Crystal record: InGaAl2S4Se2 (Cm)

This crystal was derived from InAlS2Se (Cmc21; itself a constructed crystal) by replacing 50% of the In by Ga in an ordered pattern.

How was it computed?
HSE06+D3: hybrid DFT (VASP), gave the structure
r2SCAN+D3(BJ): meta-GGA DFT (VASP), relaxed for itself
MACE-MPA-0+D3(BJ): machine-learned potential, relaxed for itself

Computing times, on virtual CPUs of a shared Intel Xeon server
Method | k-points | One run
HSE06+D3 (VASP) | 4×3×4 | not given
r2SCAN+D3(BJ) (VASP) | 7×4×7 | not given
r2SCAN (GPAW) | 7×4×7 | 14 min on 6 CPUs
MS1 (VASP) | 7×4×7 | not given
B1WC (VASP) | 4×2×4 | not given
MACE-MPA-0+D3(BJ) | n/a | under 1 s on 1 CPU
One run is the wall time to compute the 10-atom cell from scratch, at fixed geometry with those k-points, plus any analysis of its bands, orbitals and charges, which differs between methods. Semilocal runs correct the energies, forces and stresses of HSE06+D3 (VASP) for a coarse k-mesh, and a single run's time leaves them out.

The formation energy's elemental references include the S8 molecule. HSE06+D3 (VASP): In tests on layered crystals, this functional mostly had a layer's own lattice within 1%, but put the layers 2 to 3% too far apart. The HSE06+D3 k-mesh is coarse, which can put its gap about 0.05 eV off.

Where are the atoms?
data_InGaAl2S4Se2
_symmetry_space_group_name_H-M 'Cm'
_symmetry_Int_Tables_number 8
_cell_length_a 19.578
_cell_length_b 3.771
_cell_length_c 6.066
_cell_angle_alpha 90
_cell_angle_beta 91.16
_cell_angle_gamma 90
loop_
_atom_site_label
_atom_site_fract_x
_atom_site_fract_y
_atom_site_fract_z
Al1 0.6222 0 0.4436
Al2 0.3772 0 0.9482
S1 0.7255 0 0.2727
S2 0.2792 0 0.7442
S3 0.6115 0 0.8042
S4 0.3819 0 0.3154
Se1 0.9326 0 0.7886
Se2 0.0646 0 0.2886
Ga1 0.832 0 0.5032
In1 0.1733 0 0.0008

What does the calculation predict?
Method | Band gap (eV) | Formation energy (eV/atom) | Volume per atom (Å³) | Bulk modulus (GPa)
HSE06+D3 | 2.42 | n/a | 22.39 | n/a
r2SCAN+D3(BJ) | 1.82 | −0.950 | 22.08 | n/a
MACE-MPA-0+D3(BJ) | n/a | −0.824 | 21.96 | 30

In HSE06+D3 the gap is indirect. Rev-vdW-DF2 in the program VASP disagrees on the band gap, giving 1.17 eV.

What is known of its stability?
At 0 K, MACE-MPA-0+D3(BJ) finds no imaginary vibration in a supercell of 80 atoms. Its HSE06+D3 energy of mixing from InAlS2Se and GaAlS2Se in the Cmc21 structure is +6 meV/atom.